Relaxed surfaces of Fe2Co3Ga (P-3m1)

Miller indices refer to the conventional cell with roughly a = 4.0 Å, c = 9.9 Å. A slab's termination, or an adsorbate's site, needn't be the most stable one. Unless it was free, the lattice is the bulk crystal's, which may come from another functional.

A (10-14) slab (24 Co, 16 Fe and 8 Ga atoms, net moment 79 μB), relaxed in RPBE:
48
Lattice="4.0784 0 0 0 17.3134 0 0 0 20.3431" pbc="T T F"
Ga 2.039 2.902 6.928
Ga 2.039 8.658 6.937
Fe 2.039 0.018 7.144
Fe 2.039 11.536 7.122
Fe 2.039 14.422 7.092
Co 0 1.478 7.196
Co 0 4.314 7.199
Fe 2.039 5.779 7.178
Co 0 7.24 7.201
Co 0 10.109 7.232
Co 0 12.986 7.222
Co 0 15.833 7.189
Co 2.039 1.465 9.113
Co 2.039 4.328 9.121
Fe 0 11.538 9.14
Co 2.039 12.957 9.092
Co 2.039 15.844 9.08
Ga 0 0.013 9.184
Fe 0 2.892 9.166
Ga 0 5.78 9.189
Co 2.039 7.263 9.166
Fe 0 8.657 9.16
Co 2.039 10.117 9.167
Fe 0 14.438 9.151
Fe 2.039 0.01 11.177
Co 0 1.437 11.231
Ga 2.039 2.889 11.159
Fe 2.039 5.778 11.192
Fe 2.039 8.678 11.203
Co 0 10.099 11.176
Fe 2.039 11.559 11.183
Co 0 12.953 11.177
Ga 2.039 14.436 11.154
Co 0 15.888 11.222
Co 0 4.371 11.263
Co 0 7.259 11.251
Co 2.039 1.424 13.147
Co 2.039 7.23 13.121
Co 2.039 10.107 13.112
Co 2.039 12.976 13.143
Co 2.039 15.902 13.144
Fe 0 2.884 13.199
Co 2.039 4.383 13.154
Fe 0 8.68 13.221
Fe 0 14.437 13.166
Fe 0 5.794 13.251
Ga 0 0 13.415
Ga 0 11.558 13.406

A (10-14) slab with H added as an adsorbate (48 Co, 32 Fe, 16 Ga and 1 H atoms, net moment 157.3 μB), relaxed in RPBE with the first 48 atoms held:
97
Lattice="8.1569 0 0 0 17.3134 0 0 0 20.3431" pbc="T T F"
Ga 2.039 2.902 5.678
Ga 6.118 2.902 5.678
Ga 2.039 8.658 5.687
Ga 6.118 8.658 5.687
Fe 2.039 14.422 5.842
Fe 6.118 14.422 5.842
Fe 2.039 0.018 5.894
Fe 6.118 0.018 5.894
Co 0 1.478 5.946
Co 4.078 1.478 5.946
Co 0 4.314 5.949
Co 4.078 4.314 5.949
Fe 2.039 5.779 5.928
Fe 6.118 5.779 5.928
Fe 2.039 11.536 5.872
Fe 6.118 11.536 5.872
Co 0 15.833 5.939
Co 4.078 15.833 5.939
Co 0 7.24 5.951
Co 4.078 7.24 5.951
Co 0 10.109 5.982
Co 4.078 10.109 5.982
Co 0 12.986 5.972
Co 4.078 12.986 5.972
Co 2.039 12.957 7.842
Co 6.118 12.957 7.842
Co 2.039 15.844 7.83
Co 6.118 15.844 7.83
Ga 0 0.013 7.934
Ga 4.078 0.013 7.934
Co 2.039 1.465 7.863
Co 6.118 1.465 7.863
Fe 0 2.892 7.916
Fe 4.078 2.892 7.916
Co 2.039 4.328 7.871
Co 6.118 4.328 7.871
Ga 0 5.78 7.939
Ga 4.078 5.78 7.939
Co 2.039 7.263 7.916
Co 6.118 7.263 7.916
Fe 0 8.657 7.91
Fe 4.078 8.657 7.91
Co 2.039 10.117 7.917
Co 6.118 10.117 7.917
Fe 0 11.538 7.89
Fe 4.078 11.538 7.89
Fe 0 14.438 7.901
Fe 4.078 14.438 7.901
Fe 2.039 0.015 9.919
Fe 6.118 0.013 9.924
Ga 2.039 2.888 9.895
Ga 6.118 2.891 9.909
Fe 2.039 5.771 9.942
Fe 6.118 5.775 9.942
Co 0 10.098 9.927
Co 4.078 10.098 9.927
Fe 2.039 11.561 9.936
Fe 6.118 11.561 9.935
Co 0 12.956 9.927
Co 4.078 12.956 9.927
Ga 2.039 14.438 9.903
Ga 6.118 14.439 9.902
Co 4.08 1.442 9.978
Co 8.155 1.442 9.978
Co 0.001 4.366 10.015
Co 4.078 4.366 10.015
Co 0.001 7.255 10.002
Co 4.078 7.255 10.002
Fe 2.039 8.676 9.955
Fe 6.118 8.676 9.954
Co 0.001 15.89 9.97
Co 4.077 15.89 9.97
Co 2.039 1.427 11.891
Co 6.118 1.433 11.892
Co 2.039 4.37 11.911
Co 6.118 4.371 11.902
Co 2.039 7.219 11.868
Co 6.118 7.225 11.871
Co 2.039 10.106 11.859
Co 6.118 10.107 11.86
Co 2.039 12.983 11.892
Co 6.118 12.983 11.892
Fe 0.001 14.448 11.914
Fe 4.078 14.448 11.914
Co 2.039 15.923 11.882
Co 6.118 15.913 11.888
Fe 4.085 2.882 11.979
Fe 8.15 2.882 11.979
Fe 4.081 5.789 12.004
Fe 8.154 5.789 12.004
Fe 0 8.679 11.974
Fe 4.078 8.679 11.974
Ga 0.003 0.016 12.169
Ga 4.076 0.016 12.169
Ga 0 11.561 12.154
Ga 4.078 11.561 12.154
H 2.039 2.866 12.824

A (10-14) slab with H added as an adsorbate (48 Co, 32 Fe, 16 Ga and 1 H atoms, net moment 157.3 μB), relaxed in RPBE with the first 48 atoms held:
97
Lattice="8.1569 0 0 0 17.3134 0 0 0 20.3431" pbc="T T F"
Ga 2.039 2.902 5.678
Ga 6.118 2.902 5.678
Ga 2.039 8.658 5.687
Ga 6.118 8.658 5.687
Fe 2.039 14.422 5.842
Fe 6.118 14.422 5.842
Fe 2.039 0.018 5.894
Fe 6.118 0.018 5.894
Co 0 1.478 5.946
Co 4.078 1.478 5.946
Co 0 4.314 5.949
Co 4.078 4.314 5.949
Fe 2.039 5.779 5.928
Fe 6.118 5.779 5.928
Fe 2.039 11.536 5.872
Fe 6.118 11.536 5.872
Co 0 15.833 5.939
Co 4.078 15.833 5.939
Co 0 7.24 5.951
Co 4.078 7.24 5.951
Co 0 10.109 5.982
Co 4.078 10.109 5.982
Co 0 12.986 5.972
Co 4.078 12.986 5.972
Co 2.039 12.957 7.842
Co 6.118 12.957 7.842
Co 2.039 15.844 7.83
Co 6.118 15.844 7.83
Ga 0 0.013 7.934
Ga 4.078 0.013 7.934
Co 2.039 1.465 7.863
Co 6.118 1.465 7.863
Fe 0 2.892 7.916
Fe 4.078 2.892 7.916
Co 2.039 4.328 7.871
Co 6.118 4.328 7.871
Ga 0 5.78 7.939
Ga 4.078 5.78 7.939
Co 2.039 7.263 7.916
Co 6.118 7.263 7.916
Fe 0 8.657 7.91
Fe 4.078 8.657 7.91
Co 2.039 10.117 7.917
Co 6.118 10.117 7.917
Fe 0 11.538 7.89
Fe 4.078 11.538 7.89
Fe 0 14.438 7.901
Fe 4.078 14.438 7.901
Fe 2.041 0.018 9.928
Fe 6.119 0.011 9.922
Ga 2.043 2.888 9.893
Ga 6.123 2.89 9.91
Fe 2.041 5.769 9.944
Fe 6.12 5.777 9.941
Co 0.002 10.098 9.927
Co 4.08 10.099 9.927
Fe 2.041 11.561 9.936
Fe 6.119 11.56 9.934
Co 0.001 12.955 9.927
Co 4.08 12.955 9.927
Ga 2.04 14.438 9.901
Ga 6.119 14.44 9.903
Co 0 1.441 9.978
Co 4.081 1.441 9.977
Co 0.002 4.367 10.014
Co 4.079 4.367 10.014
Co 0.003 7.255 10.002
Co 4.08 7.256 10.001
Fe 2.041 8.676 9.955
Fe 6.119 8.677 9.954
Co 0.003 15.892 9.971
Co 4.078 15.89 9.97
Co 2.041 1.449 11.897
Co 6.121 1.421 11.891
Co 2.043 4.358 11.913
Co 6.125 4.378 11.901
Co 2.045 7.221 11.868
Co 6.12 7.223 11.87
Co 2.042 10.105 11.859
Co 6.12 10.108 11.86
Co 2.042 12.984 11.892
Co 6.121 12.98 11.891
Fe 0.001 14.447 11.913
Fe 4.085 14.445 11.913
Co 2.043 15.912 11.888
Co 6.122 15.918 11.89
Fe 4.11 2.883 11.969
Fe 8.15 2.882 11.982
Fe 0.001 5.791 12.003
Fe 4.081 5.787 12.001
Fe 0.002 8.678 11.973
Fe 4.083 8.681 11.973
Ga 0.014 0.017 12.171
Ga 4.07 0.018 12.166
Ga 0.004 11.561 12.156
Ga 4.08 11.561 12.155
H 1.714 2.87 12.819

A (10-14) slab with H added as an adsorbate (48 Co, 32 Fe, 16 Ga and 1 H atoms, net moment 157.5 μB), relaxed in RPBE with the first 48 atoms held:
97
Lattice="8.1569 0 0 0 17.3134 0 0 0 20.3431" pbc="T T F"
Ga 2.039 2.902 5.678
Ga 6.118 2.902 5.678
Ga 2.039 8.658 5.687
Ga 6.118 8.658 5.687
Fe 2.039 14.422 5.842
Fe 6.118 14.422 5.842
Fe 2.039 0.018 5.894
Fe 6.118 0.018 5.894
Co 0 1.478 5.946
Co 4.078 1.478 5.946
Co 0 4.314 5.949
Co 4.078 4.314 5.949
Fe 2.039 5.779 5.928
Fe 6.118 5.779 5.928
Fe 2.039 11.536 5.872
Fe 6.118 11.536 5.872
Co 0 15.833 5.939
Co 4.078 15.833 5.939
Co 0 7.24 5.951
Co 4.078 7.24 5.951
Co 0 10.109 5.982
Co 4.078 10.109 5.982
Co 0 12.986 5.972
Co 4.078 12.986 5.972
Co 2.039 12.957 7.842
Co 6.118 12.957 7.842
Co 2.039 15.844 7.83
Co 6.118 15.844 7.83
Ga 0 0.013 7.934
Ga 4.078 0.013 7.934
Co 2.039 1.465 7.863
Co 6.118 1.465 7.863
Fe 0 2.892 7.916
Fe 4.078 2.892 7.916
Co 2.039 4.328 7.871
Co 6.118 4.328 7.871
Ga 0 5.78 7.939
Ga 4.078 5.78 7.939
Co 2.039 7.263 7.916
Co 6.118 7.263 7.916
Fe 0 8.657 7.91
Fe 4.078 8.657 7.91
Co 2.039 10.117 7.917
Co 6.118 10.117 7.917
Fe 0 11.538 7.89
Fe 4.078 11.538 7.89
Fe 0 14.438 7.901
Fe 4.078 14.438 7.901
Fe 2.038 0.012 9.926
Fe 6.118 0.011 9.925
Ga 2.04 2.89 9.909
Ga 6.116 2.891 9.908
Fe 2.043 5.78 9.934
Fe 6.119 5.775 9.938
Co 0.001 10.097 9.928
Co 4.08 10.099 9.927
Fe 2.04 11.559 9.934
Fe 6.119 11.559 9.934
Co 0.002 12.954 9.926
Co 4.08 12.954 9.926
Ga 2.04 14.437 9.902
Ga 6.119 14.436 9.902
Co 4.078 1.437 9.976
Co 8.156 1.45 9.991
Co 4.07 4.372 10.018
Co 8.155 4.371 10.002
Co 0 7.249 10.009
Co 4.08 7.26 9.999
Fe 2.039 8.677 9.954
Fe 6.12 8.676 9.954
Co 0.001 15.888 9.971
Co 4.079 15.887 9.97
Co 2.053 1.416 11.892
Co 6.127 1.431 11.892
Fe 4.085 2.88 11.949
Co 2.049 4.37 11.914
Co 6.101 4.383 11.899
Co 2.049 7.236 11.863
Co 6.125 7.219 11.867
Co 2.043 10.107 11.859
Co 6.121 10.108 11.86
Co 2.043 12.978 11.891
Co 6.122 12.978 11.891
Fe 0.004 14.439 11.914
Fe 4.083 14.439 11.914
Co 2.042 15.904 11.891
Co 6.125 15.903 11.891
Fe 0.001 2.885 11.97
Fe 0.006 5.784 12.02
Fe 4.078 5.792 12.002
Fe 0.001 8.674 11.975
Fe 4.087 8.683 11.974
Ga 0.005 0.011 12.168
Ga 4.088 0 12.161
Ga 0.004 11.558 12.156
Ga 4.082 11.561 12.154
H 0.708 4.3 12.944

A (10-14) slab (48 Co, 32 Fe and 16 Ga atoms, net moment 157.6 μB), relaxed in RPBE with the first 48 atoms held:
96
Lattice="8.1569 0 0 0 17.3134 0 0 0 20.3431" pbc="T T F"
Ga 2.039 2.902 5.678
Ga 6.118 2.902 5.678
Ga 2.039 8.658 5.687
Ga 6.118 8.658 5.687
Fe 2.039 14.422 5.842
Fe 6.118 14.422 5.842
Fe 2.039 0.018 5.894
Fe 6.118 0.018 5.894
Co 0 1.478 5.946
Co 4.078 1.478 5.946
Co 0 4.314 5.949
Co 4.078 4.314 5.949
Fe 2.039 5.779 5.928
Fe 6.118 5.779 5.928
Fe 2.039 11.536 5.872
Fe 6.118 11.536 5.872
Co 0 15.833 5.939
Co 4.078 15.833 5.939
Co 0 7.24 5.951
Co 4.078 7.24 5.951
Co 0 10.109 5.982
Co 4.078 10.109 5.982
Co 0 12.986 5.972
Co 4.078 12.986 5.972
Co 2.039 12.957 7.842
Co 6.118 12.957 7.842
Co 2.039 15.844 7.83
Co 6.118 15.844 7.83
Ga 0 0.013 7.934
Ga 4.078 0.013 7.934
Co 2.039 1.465 7.863
Co 6.118 1.465 7.863
Fe 0 2.892 7.916
Fe 4.078 2.892 7.916
Co 2.039 4.328 7.871
Co 6.118 4.328 7.871
Ga 0 5.78 7.939
Ga 4.078 5.78 7.939
Co 2.039 7.263 7.916
Co 6.118 7.263 7.916
Fe 0 8.657 7.91
Fe 4.078 8.657 7.91
Co 2.039 10.117 7.917
Co 6.118 10.117 7.917
Fe 0 11.538 7.89
Fe 4.078 11.538 7.89
Fe 0 14.438 7.901
Fe 4.078 14.438 7.901
Fe 2.039 0.011 9.925
Fe 6.118 0.011 9.925
Ga 2.039 2.89 9.909
Ga 6.118 2.89 9.909
Fe 2.039 5.778 9.942
Fe 6.118 5.778 9.942
Co 0 10.101 9.927
Co 4.079 10.101 9.926
Fe 2.039 11.561 9.934
Fe 6.118 11.561 9.934
Co 0 12.955 9.926
Co 4.079 12.955 9.926
Ga 2.04 14.438 9.903
Ga 6.118 14.438 9.903
Co 0 1.438 9.979
Co 4.079 1.438 9.979
Co 0 4.371 10.014
Co 4.079 4.371 10.013
Co 0 7.26 10.001
Co 4.078 7.26 10.001
Fe 2.039 8.679 9.954
Fe 6.118 8.679 9.954
Co 0 15.888 9.97
Co 4.079 15.888 9.971
Co 2.039 1.425 11.895
Co 6.118 1.423 11.895
Fe 0 2.884 11.949
Fe 4.078 2.884 11.949
Co 2.039 4.383 11.903
Co 6.118 4.383 11.904
Co 2.04 7.231 11.869
Co 6.118 7.231 11.87
Co 2.04 10.11 11.86
Co 6.118 10.11 11.86
Co 2.04 12.98 11.891
Co 6.118 12.979 11.891
Fe 0 14.44 11.914
Fe 4.079 14.44 11.914
Co 2.04 15.905 11.892
Co 6.118 15.906 11.892
Fe 0.001 5.794 12.001
Fe 4.079 5.794 12.001
Fe 0 8.682 11.972
Fe 4.079 8.682 11.972
Ga 0.001 0.006 12.167
Ga 4.078 0.006 12.166
Ga 0.001 11.562 12.154
Ga 4.079 11.562 12.154
